Relaxed structures: Pm-3m ScRh3(110) on P21/m MoTe2(001)

5 cells of ScRh3(110) on 5 of MoTe2(001), with [1-1-2] along [120]; the film is strained by +5.0% and −1.5% in the plane and −0.5% along its normal. The learned potential PET-MAD placed the film on the substrate, for up to three pairs of terminations. DFT then relaxed up to 6 Å on each side of the interface, with the rest of the substrate held and the rest of the film rigid, and the same atoms of each slab alone.

The interface (20 Mo, 75 Rh, 25 Sc and 40 Te atoms), relaxed in r2SCAN+rVV10:
160
Lattice="-6.9945 6.3308 0 -10.4918 -6.3308 0 0 0 38.4" pbc="T T F"
Te -13.11 -1.289 6.766
Te -9.613 -1.289 6.766
Te -6.115 -1.29 6.766
Te -2.618 -1.29 6.766
Te -6.115 5.041 6.766
Te -11.364 -4.434 7.336
Te -7.867 -4.434 7.336
Te -11.364 1.897 7.336
Te -7.867 1.897 7.336
Te -4.369 1.897 7.336
Mo -14.86 -1.955 8.716
Mo -11.363 -1.955 8.716
Mo -7.865 -1.955 8.716
Mo -4.368 -1.955 8.716
Mo -7.865 4.376 8.716
Mo -16.613 0.332 8.916
Mo -13.115 0.332 8.916
Mo -9.618 0.332 8.916
Mo -6.121 0.332 8.916
Mo -2.623 0.332 8.916
Te -13.113 -3.527 10.265
Te -9.616 -3.527 10.265
Te -6.119 -3.527 10.265
Te -9.616 2.803 10.265
Te -6.119 2.803 10.265
Te -14.863 -0.332 10.865
Te -11.366 -0.332 10.865
Te -7.869 -0.332 10.865
Te -4.372 -0.332 10.865
Te -0.874 -0.332 10.865
Te -11.275 -2.942 13.749
Te -4.403 3.224 13.75
Te -7.91 3.271 13.882
Te -11.367 3.464 13.925
Te -7.819 -2.898 13.959
Te -16.53 0.168 14.299
Te -13.164 0.216 14.315
Te -6.144 0.111 14.523
Te -2.629 0.24 14.536
Te -9.584 0.252 14.567
Mo -13.123 -2.303 15.59
Mo -6.081 4.011 15.704
Mo -9.66 -2.314 15.837
Mo -11.095 -4.606 15.858
Mo -6.077 -2.366 15.945
Mo -11.572 1.712 15.935
Mo -9.569 4.022 15.858
Mo -7.854 -4.604 16.038
Mo -4.588 1.739 16.006
Mo -7.689 1.729 16.107
Te -14.85 -0.761 17.183
Te -7.768 5.631 17.245
Te -11.402 -0.734 17.273
Te -4.317 -0.711 17.505
Te -13.043 -3.902 17.596
Te -7.926 -0.683 17.568
Te -9.726 2.254 17.893
Te -9.689 -3.882 18.078
Te -13.11 2.089 18.1
Te -6.125 2.723 18.138
Rh -6.047 -1.814 19.025
Rh -10.059 4.297 19.519
Rh -12.384 -0.251 19.636
Rh -9.413 0.285 19.624
Rh -4.062 1.597 19.551
Rh -7.415 4.694 19.64
Rh -11.781 -4.149 19.746
Rh -15.042 -1.043 19.73
Rh -6.799 0.799 19.732
Rh -7.934 -3.389 19.905
Sc -10.526 -1.955 20.831
Sc -11.261 2.027 20.819
Sc -9.895 -5.77 20.888
Rh -8.463 2.535 20.926
Rh -13.316 -2.488 21.008
Sc -4.871 -0.562 21.048
Rh -2.143 0.015 20.955
Rh -7.81 -1.189 21.097
Rh -14.113 0.975 21.111
Sc -5.666 3.119 21.059
Rh -6.11 -2.917 22.198
Rh -8.838 -3.531 22.345
Rh -12.183 -0.302 22.348
Rh -9.608 0.32 22.328
Rh -3.89 1.607 22.339
Rh -10.233 4.101 22.293
Rh -7.411 4.737 22.332
Rh -11.532 -4.105 22.36
Rh -15.23 -1.026 22.398
Rh -6.681 0.98 22.387
Rh -9.866 -5.706 23.694
Sc -13.341 -2.533 23.677
Rh -10.547 -1.914 23.675
Sc -7.755 -1.266 23.719
Rh -4.977 -0.663 23.719
Sc -2.178 -0.01 23.655
Sc -14.044 1.251 23.732
Rh -11.27 1.941 23.654
Sc -8.477 2.526 23.652
Rh -5.668 3.155 23.736
Rh -11.609 -4.122 25.058
Rh -8.811 -3.49 25.058
Rh -6.013 -2.856 25.058
Rh -15.106 -0.958 25.058
Rh -12.308 -0.324 25.058
Rh -9.511 0.308 25.058
Rh -6.713 0.942 25.058
Rh -3.915 1.574 25.058
Rh -10.21 4.106 25.058
Rh -7.412 4.741 25.058
Sc -9.861 -5.706 26.426
Rh -13.358 -2.541 26.426
Sc -10.56 -1.908 26.426
Rh -7.763 -1.275 26.426
Sc -4.965 -0.642 26.426
Rh -2.167 -0.009 26.426
Rh -14.058 1.257 26.426
Sc -11.26 1.89 26.426
Rh -8.462 2.523 26.426
Sc -5.664 3.157 26.426
Rh -11.602 -4.122 27.795
Rh -8.817 -3.491 27.793
Rh -6.006 -2.856 27.795
Rh -15.112 -0.958 27.793
Rh -12.301 -0.324 27.795
Rh -9.516 0.308 27.793
Rh -6.706 0.943 27.795
Rh -3.921 1.574 27.793
Rh -10.216 4.106 27.793
Rh -7.405 4.741 27.795
Sc -13.361 -2.54 29.114
Sc -7.765 -1.274 29.114
Sc -2.17 -0.008 29.114
Sc -14.06 1.258 29.114
Sc -8.465 2.525 29.114
Rh -9.859 -5.709 29.176
Rh -10.559 -1.91 29.176
Rh -4.963 -0.644 29.176
Rh -11.258 1.888 29.176
Rh -5.662 3.154 29.176
Rh -11.612 -4.117 30.532
Rh -8.802 -3.495 30.534
Rh -6.016 -2.851 30.532
Rh -15.097 -0.963 30.534
Rh -12.311 -0.318 30.532
Rh -9.501 0.303 30.534
Rh -6.716 0.948 30.532
Rh -3.905 1.569 30.534
Rh -10.2 4.101 30.534
Rh -7.415 4.746 30.532
Rh -13.346 -2.539 31.732
Rh -7.75 -1.273 31.732
Rh -2.155 -0.007 31.732
Rh -14.046 1.259 31.732
Rh -8.45 2.525 31.732
Sc -9.853 -5.703 31.756
Sc -10.552 -1.904 31.756
Sc -4.956 -0.638 31.756
Sc -11.252 1.894 31.756
Sc -5.656 3.16 31.756

The strained slab of Pm-3m ScRh3(110) alone (75 Rh and 25 Sc atoms), relaxed in r2SCAN+rVV10:
100
Lattice="-6.9945 6.3308 0 -10.4918 -6.3308 0 0 0 25.6" pbc="T T F"
Rh -11.625 -4.125 6.8
Rh -8.74 -3.442 6.8
Rh -6.029 -2.859 6.8
Rh -15.035 -0.91 6.8
Rh -12.325 -0.327 6.8
Rh -9.439 0.356 6.8
Rh -6.729 0.939 6.8
Rh -3.844 1.623 6.8
Rh -10.139 4.155 6.8
Rh -7.428 4.738 6.8
Sc -9.833 -5.682 7.994
Rh -13.33 -2.518 7.983
Sc -10.532 -1.883 7.994
Rh -7.734 -1.251 7.983
Sc -4.937 -0.617 7.994
Rh -2.138 0.015 7.983
Rh -14.029 1.281 7.983
Sc -11.232 1.915 7.994
Rh -8.433 2.547 7.983
Sc -5.636 3.181 7.994
Rh -11.55 -4.085 9.396
Rh -8.815 -3.481 9.396
Rh -5.954 -2.819 9.396
Rh -15.11 -0.948 9.396
Rh -12.249 -0.287 9.396
Rh -9.514 0.318 9.396
Rh -6.654 0.979 9.396
Rh -3.919 1.584 9.396
Rh -10.214 4.116 9.396
Rh -7.353 4.778 9.396
Sc -13.33 -2.517 10.728
Sc -7.734 -1.25 10.728
Sc -2.139 0.016 10.728
Sc -14.029 1.282 10.728
Sc -8.434 2.548 10.728
Rh -9.832 -5.682 10.761
Rh -10.532 -1.884 10.761
Rh -4.936 -0.618 10.761
Rh -11.231 1.915 10.761
Rh -5.636 3.181 10.761
Rh -11.581 -4.099 12.11
Rh -8.783 -3.467 12.11
Rh -5.985 -2.833 12.11
Rh -15.078 -0.935 12.11
Rh -12.28 -0.3 12.11
Rh -9.483 0.332 12.11
Rh -6.684 0.966 12.11
Rh -3.887 1.598 12.11
Rh -10.182 4.13 12.11
Rh -7.384 4.764 12.11
Sc -9.833 -5.683 13.478
Rh -13.33 -2.518 13.478
Sc -10.532 -1.884 13.478
Rh -7.734 -1.252 13.478
Sc -4.937 -0.618 13.478
Rh -2.139 0.015 13.478
Rh -14.029 1.281 13.478
Sc -11.232 1.914 13.478
Rh -8.434 2.547 13.478
Sc -5.636 3.18 13.478
Rh -11.574 -4.099 14.847
Rh -8.789 -3.467 14.845
Rh -5.978 -2.833 14.847
Rh -15.084 -0.935 14.845
Rh -12.273 -0.3 14.847
Rh -9.488 0.331 14.845
Rh -6.678 0.966 14.847
Rh -3.893 1.597 14.845
Rh -10.188 4.13 14.845
Rh -7.377 4.764 14.847
Rh -9.831 -5.685 16.228
Sc -13.333 -2.517 16.166
Rh -10.53 -1.887 16.228
Sc -7.737 -1.251 16.166
Rh -4.935 -0.621 16.228
Sc -2.142 0.016 16.166
Sc -14.032 1.282 16.166
Rh -11.23 1.912 16.228
Sc -8.437 2.548 16.166
Rh -5.634 3.178 16.228
Rh -11.584 -4.093 17.584
Rh -8.774 -3.472 17.586
Rh -5.988 -2.827 17.584
Rh -15.069 -0.94 17.586
Rh -12.283 -0.295 17.584
Rh -9.473 0.327 17.586
Rh -6.688 0.971 17.584
Rh -3.877 1.593 17.586
Rh -10.172 4.125 17.586
Rh -7.387 4.77 17.584
Sc -9.825 -5.679 18.808
Rh -13.318 -2.516 18.784
Sc -10.524 -1.881 18.808
Rh -7.722 -1.25 18.784
Sc -4.928 -0.615 18.808
Rh -2.127 0.016 18.784
Rh -14.017 1.283 18.784
Sc -11.223 1.918 18.808
Rh -8.422 2.549 18.784
Sc -5.628 3.184 18.808

The interface (20 Mo, 75 Rh, 25 Sc and 40 Te atoms), relaxed in r2SCAN+rVV10:
160
Lattice="-6.9945 6.3308 0 -10.4918 -6.3308 0 0 0 38.4" pbc="T T F"
Te -11.366 -2.703 6.762
Te -7.869 -2.703 6.762
Te -11.366 3.628 6.762
Te -7.869 3.628 6.762
Te -4.371 3.628 6.762
Te -16.612 0.441 7.334
Te -13.115 0.441 7.334
Te -9.618 0.441 7.334
Te -6.12 0.441 7.334
Te -2.623 0.441 7.334
Mo -13.113 -2.034 8.71
Mo -9.616 -2.034 8.71
Mo -6.119 -2.034 8.71
Mo -9.616 4.297 8.71
Mo -6.119 4.297 8.71
Mo -11.368 -4.321 8.914
Mo -7.871 -4.321 8.914
Mo -11.368 2.01 8.914
Mo -7.871 2.01 8.914
Mo -4.374 2.01 8.914
Te -14.87 -0.468 10.261
Te -11.373 -0.468 10.261
Te -7.876 -0.468 10.261
Te -4.378 -0.468 10.261
Te -0.881 -0.468 10.261
Te -13.115 -3.659 10.863
Te -9.617 -3.659 10.863
Te -6.12 -3.659 10.863
Te -9.617 2.672 10.863
Te -6.12 2.672 10.863
Te -6.204 -1.052 13.741
Te -2.585 -0.89 13.748
Te -13.106 -1.127 13.918
Te -6.072 5.398 13.876
Te -9.661 -1.098 13.955
Te -11.312 2.118 14.31
Te -7.943 2.168 14.295
Te -11.336 -4.107 14.52
Te -4.356 2.097 14.528
Te -7.896 -4.249 14.562
Mo -4.362 -1.693 15.585
Mo -7.898 4.655 15.7
Mo -14.903 -1.685 15.85
Mo -7.815 -1.682 15.829
Mo -11.406 -1.63 15.94
Mo -12.904 0.621 15.93
Mo -6.379 0.611 15.851
Mo -9.627 0.608 16.034
Mo -2.402 0.596 16.003
Mo -9.792 -5.724 16.103
Te -6.213 3.033 17.241
Te -9.624 3.095 17.177
Te -6.078 -3.263 17.268
Te -13.163 -3.283 17.498
Te -9.553 -3.311 17.565
Te -4.436 -0.098 17.594
Te -14.75 0.079 17.888
Te -0.863 -0.391 18.134
Te -7.788 -0.112 18.067
Te -11.365 0.246 18.096
Rh -11.435 -2.18 19.022
Rh -14.412 -1.962 19.516
Rh -2.926 0.736 19.546
Rh -8.066 -4.282 19.619
Rh -12.087 2.582 19.63
Rh -6.565 3.97 19.635
Rh -10.679 -4.797 19.725
Rh -5.701 0.154 19.741
Rh -9.432 3.374 19.724
Rh -9.537 -0.615 19.893
Sc -6.95 -2.043 20.826
Sc -13.21 0.307 20.814
Rh -16.009 -0.201 20.92
Sc -7.583 1.774 20.884
Sc -12.606 -3.437 21.042
Rh -4.162 -1.508 21
Rh -4.842 2.319 20.951
Rh -9.668 -2.81 21.093
Sc -1.32 -0.787 21.053
Rh -10.357 1.351 21.102
Rh -11.369 -1.083 22.193
Rh -7.866 -4.318 22.323
Rh -14.238 -1.769 22.288
Rh -8.64 -0.469 22.338
Rh -3.095 0.726 22.333
Rh -12.285 2.635 22.341
Rh -6.57 3.927 22.327
Rh -10.796 -4.979 22.381
Rh -5.946 0.108 22.355
Rh -9.245 3.357 22.391
Sc -15.993 -0.193 23.646
Rh -13.201 0.392 23.648
Sc -4.806 2.343 23.649
Rh -12.5 -3.335 23.714
Sc -9.722 -2.732 23.714
Rh -6.929 -2.085 23.669
Sc -4.135 -1.465 23.671
Sc -10.427 1.081 23.725
Rh -7.612 1.707 23.689
Rh -8.312 5.508 23.73
Rh -10.764 -4.941 25.052
Rh -7.965 -4.306 25.052
Rh -14.26 -1.774 25.052
Rh -11.463 -1.142 25.052
Rh -8.665 -0.508 25.052
Rh -5.867 0.124 25.052
Rh -3.069 0.758 25.052
Rh -12.162 2.656 25.052
Rh -9.364 3.291 25.052
Rh -6.567 3.922 25.052
Sc -12.513 -3.358 26.42
Rh -9.715 -2.725 26.42
Sc -6.917 -2.092 26.42
Rh -4.119 -1.459 26.42
Rh -16.01 -0.193 26.42
Sc -13.212 0.44 26.42
Rh -10.414 1.073 26.42
Sc -7.617 1.706 26.42
Rh -4.819 2.339 26.42
Sc -8.316 5.505 26.42
Rh -10.769 -4.941 27.787
Rh -7.958 -4.306 27.789
Rh -14.253 -1.774 27.789
Rh -11.469 -1.142 27.787
Rh -8.658 -0.508 27.789
Rh -5.873 0.124 27.787
Rh -3.062 0.758 27.789
Rh -12.168 2.656 27.787
Rh -9.357 3.291 27.789
Rh -6.572 3.922 27.787
Sc -9.717 -2.724 29.109
Sc -4.122 -1.458 29.109
Sc -16.012 -0.192 29.109
Sc -10.417 1.074 29.109
Sc -4.821 2.341 29.109
Rh -12.511 -3.361 29.171
Rh -6.915 -2.094 29.171
Rh -13.21 0.438 29.171
Rh -7.615 1.704 29.171
Rh -8.314 5.503 29.171
Rh -10.754 -4.946 30.528
Rh -7.969 -4.301 30.526
Rh -14.264 -1.769 30.526
Rh -11.453 -1.147 30.528
Rh -8.668 -0.502 30.526
Rh -5.858 0.119 30.528
Rh -3.072 0.764 30.526
Rh -12.153 2.651 30.528
Rh -9.368 3.296 30.526
Rh -6.557 3.918 30.528
Rh -9.703 -2.723 31.727
Rh -4.107 -1.457 31.727
Rh -15.998 -0.191 31.727
Rh -10.402 1.075 31.727
Rh -4.807 2.341 31.727
Sc -12.504 -3.354 31.751
Sc -6.909 -2.088 31.751
Sc -13.204 0.444 31.751
Sc -7.608 1.71 31.751
Sc -8.307 5.509 31.751

The interface (20 Mo, 75 Rh, 25 Sc and 40 Te atoms), relaxed in r2SCAN+rVV10:
160
Lattice="-6.9945 6.3308 0 -10.4918 -6.3308 0 0 0 38.4" pbc="T T F"
Te -13.11 -1.289 6.697
Te -9.613 -1.289 6.697
Te -6.115 -1.29 6.697
Te -2.618 -1.29 6.697
Te -6.115 5.041 6.697
Te -11.364 -4.434 7.267
Te -7.867 -4.434 7.267
Te -11.364 1.897 7.267
Te -7.867 1.897 7.267
Te -4.369 1.897 7.267
Mo -14.86 -1.955 8.647
Mo -11.363 -1.955 8.647
Mo -7.865 -1.955 8.647
Mo -4.368 -1.955 8.647
Mo -7.865 4.376 8.647
Mo -16.613 0.332 8.847
Mo -13.115 0.332 8.847
Mo -9.618 0.332 8.847
Mo -6.121 0.332 8.847
Mo -2.623 0.332 8.847
Te -13.113 -3.527 10.196
Te -9.616 -3.527 10.196
Te -6.119 -3.527 10.196
Te -9.616 2.803 10.196
Te -6.119 2.803 10.196
Te -14.863 -0.332 10.796
Te -11.366 -0.332 10.796
Te -7.869 -0.332 10.796
Te -4.372 -0.332 10.796
Te -0.874 -0.332 10.796
Te -11.344 -2.957 13.669
Te -7.842 3.324 13.816
Te -4.396 3.32 13.789
Te -7.785 -2.835 13.885
Te -11.392 3.423 13.882
Te -13.098 0.261 14.214
Te -2.703 0.173 14.355
Te -16.59 0.291 14.377
Te -6.055 0.157 14.467
Te -9.573 0.309 14.519
Mo -13.077 -2.239 15.613
Mo -9.708 -2.293 15.669
Mo -9.55 4.014 15.748
Mo -6.099 4.085 15.736
Mo -11.56 -4.587 15.802
Mo -7.642 -4.557 15.929
Mo -6.066 -2.3 15.937
Mo -11.577 1.746 15.94
Mo -7.602 1.754 16.002
Mo -4.406 1.799 16.032
Te -14.794 -0.673 17.095
Te -11.357 -0.723 17.211
Te -7.884 5.635 17.255
Te -4.276 -0.694 17.423
Te -7.852 -0.749 17.506
Te -9.702 -4.034 17.635
Te -9.607 2.269 17.721
Te -13.031 -3.67 17.824
Te -6.162 2.682 18.118
Te -13.045 2.122 18.25
Rh -6.01 -1.754 19.143
Rh -12.183 -0.208 19.675
Rh -7.271 4.702 19.66
Rh -11.388 -4.202 19.768
Rh -6.642 0.804 19.84
Sc -9.476 0.221 19.896
Sc -3.919 1.372 19.917
Sc -10.047 4.254 19.855
Sc -8.384 -3.299 20.007
Sc -15.018 -1.003 19.962
Rh -9.748 -5.681 21.131
Rh -13.186 -2.592 21.058
Rh -10.504 -1.935 21.076
Rh -1.98 0.012 21.112
Rh -13.892 1.185 21.114
Rh -11.185 1.924 21.085
Rh -8.336 2.533 21.085
Rh -5.593 3.12 21.09
Rh -7.632 -1.209 21.23
Rh -4.865 -0.642 21.241
Sc -5.916 -2.885 22.441
Sc -11.499 -4.109 22.521
Rh -8.72 -3.515 22.512
Rh -14.985 -0.987 22.505
Sc -12.189 -0.37 22.48
Rh -9.451 0.352 22.488
Sc -6.606 1.011 22.544
Rh -3.774 1.608 22.498
Rh -10.113 4.093 22.469
Sc -7.299 4.745 22.461
Rh -9.782 -5.727 23.837
Rh -13.216 -2.531 23.829
Rh -10.453 -1.906 23.83
Rh -2.049 -0.009 23.833
Rh -13.912 1.256 23.837
Rh -11.182 1.887 23.834
Rh -8.349 2.56 23.837
Rh -5.565 3.182 23.837
Rh -7.633 -1.253 23.864
Rh -4.878 -0.655 23.873
Rh -11.497 -4.117 25.209
Sc -8.699 -3.484 25.209
Rh -5.901 -2.851 25.209
Sc -14.994 -0.952 25.209
Rh -12.196 -0.319 25.209
Sc -9.399 0.314 25.209
Rh -6.601 0.947 25.209
Sc -3.803 1.581 25.209
Sc -10.098 4.113 25.209
Rh -7.3 4.746 25.209
Rh -9.748 -5.7 26.578
Rh -13.245 -2.533 26.578
Rh -10.447 -1.901 26.578
Rh -7.649 -1.267 26.578
Rh -4.852 -0.635 26.578
Rh -2.054 -0.001 26.578
Rh -13.944 1.266 26.578
Rh -11.147 1.897 26.578
Rh -8.349 2.532 26.578
Rh -5.551 3.163 26.578
Sc -11.496 -4.114 27.948
Rh -8.697 -3.486 27.938
Sc -5.901 -2.848 27.948
Rh -14.992 -0.953 27.938
Sc -12.196 -0.316 27.948
Rh -9.396 0.313 27.938
Sc -6.6 0.951 27.948
Rh -3.8 1.579 27.938
Rh -10.096 4.111 27.938
Sc -7.3 4.749 27.948
Rh -9.714 -5.681 29.298
Rh -13.274 -2.55 29.298
Rh -10.414 -1.883 29.298
Rh -7.678 -1.283 29.298
Rh -4.818 -0.617 29.298
Rh -2.083 -0.017 29.298
Rh -13.974 1.249 29.298
Rh -11.113 1.916 29.298
Rh -8.378 2.515 29.298
Rh -5.518 3.182 29.298
Rh -11.498 -4.117 30.708
Sc -8.699 -3.481 30.699
Rh -5.902 -2.851 30.708
Sc -14.994 -0.949 30.699
Rh -12.198 -0.319 30.708
Sc -9.399 0.317 30.699
Rh -6.602 0.947 30.708
Sc -3.803 1.583 30.699
Sc -10.098 4.115 30.699
Rh -7.301 4.746 30.708
Rh -9.814 -5.729 31.895
Rh -13.18 -2.507 31.895
Rh -10.514 -1.931 31.895
Rh -7.584 -1.24 31.895
Rh -4.918 -0.664 31.895
Rh -1.988 0.026 31.895
Rh -13.879 1.292 31.895
Rh -11.213 1.868 31.895
Rh -8.283 2.558 31.895
Rh -5.618 3.134 31.895

The strained slab of Pm-3m ScRh3(110) alone (75 Rh and 25 Sc atoms), relaxed in r2SCAN+rVV10:
100
Lattice="-6.9945 6.3308 0 -10.4918 -6.3308 0 0 0 25.6" pbc="T T F"
Rh -11.475 -4.082 6.799
Sc -8.676 -3.448 6.807
Rh -5.879 -2.816 6.799
Sc -14.97 -0.915 6.807
Rh -12.174 -0.284 6.799
Sc -9.378 0.35 6.807
Rh -6.58 0.983 6.799
Sc -3.782 1.616 6.807
Sc -10.073 4.15 6.807
Rh -7.278 4.781 6.799
Rh -9.749 -5.666 8.008
Rh -13.204 -2.5 8.008
Rh -10.448 -1.867 8.008
Rh -7.608 -1.233 8.008
Rh -4.853 -0.601 8.008
Rh -2.013 0.034 8.008
Rh -13.903 1.299 8.008
Rh -11.148 1.931 8.008
Rh -8.308 2.565 8.008
Rh -5.552 3.198 8.008
Sc -11.478 -4.082 9.422
Rh -8.68 -3.45 9.374
Sc -5.882 -2.815 9.422
Rh -14.975 -0.917 9.374
Sc -12.178 -0.285 9.421
Rh -9.379 0.349 9.374
Sc -6.581 0.982 9.422
Rh -3.783 1.615 9.374
Rh -10.079 4.147 9.374
Sc -7.282 4.781 9.422
Rh -9.719 -5.667 10.762
Rh -13.237 -2.498 10.763
Rh -10.418 -1.868 10.762
Rh -7.641 -1.232 10.763
Rh -4.822 -0.602 10.762
Rh -2.045 0.034 10.763
Rh -13.936 1.3 10.763
Rh -11.118 1.93 10.762
Rh -8.34 2.566 10.763
Rh -5.522 3.197 10.762
Rh -11.479 -4.083 12.123
Sc -8.681 -3.45 12.123
Rh -5.883 -2.817 12.123
Sc -14.976 -0.918 12.123
Rh -12.178 -0.285 12.123
Sc -9.38 0.349 12.123
Rh -6.582 0.981 12.123
Sc -3.785 1.615 12.123
Sc -10.08 4.147 12.123
Rh -7.282 4.78 12.123
Rh -9.73 -5.665 13.492
Rh -13.227 -2.499 13.492
Rh -10.429 -1.867 13.492
Rh -7.631 -1.232 13.492
Rh -4.833 -0.601 13.492
Rh -2.035 0.034 13.492
Rh -13.926 1.3 13.492
Rh -11.129 1.931 13.492
Rh -8.33 2.566 13.492
Rh -5.533 3.198 13.492
Sc -11.478 -4.08 14.862
Rh -8.678 -3.451 14.852
Sc -5.883 -2.814 14.862
Rh -14.973 -0.919 14.852
Sc -12.178 -0.281 14.862
Rh -9.378 0.347 14.852
Sc -6.582 0.985 14.862
Rh -3.782 1.613 14.852
Rh -10.077 4.146 14.852
Sc -7.281 4.783 14.862
Rh -9.696 -5.647 16.212
Rh -13.256 -2.515 16.212
Rh -10.396 -1.849 16.212
Rh -7.66 -1.249 16.212
Rh -4.8 -0.583 16.212
Rh -2.065 0.017 16.212
Rh -13.955 1.283 16.212
Rh -11.095 1.95 16.212
Rh -8.36 2.549 16.212
Rh -5.499 3.216 16.212
Rh -11.48 -4.083 17.622
Sc -8.681 -3.447 17.613
Rh -5.884 -2.817 17.622
Sc -14.976 -0.915 17.613
Rh -12.179 -0.284 17.622
Sc -9.38 0.351 17.613
Rh -6.584 0.982 17.622
Sc -3.785 1.617 17.613
Sc -10.08 4.15 17.613
Rh -7.283 4.78 17.622
Rh -9.796 -5.695 18.808
Rh -13.161 -2.472 18.809
Rh -10.496 -1.896 18.808
Rh -7.566 -1.206 18.809
Rh -4.9 -0.63 18.808
Rh -1.97 0.06 18.809
Rh -13.861 1.326 18.809
Rh -11.195 1.902 18.808
Rh -8.265 2.592 18.809
Rh -5.599 3.168 18.808
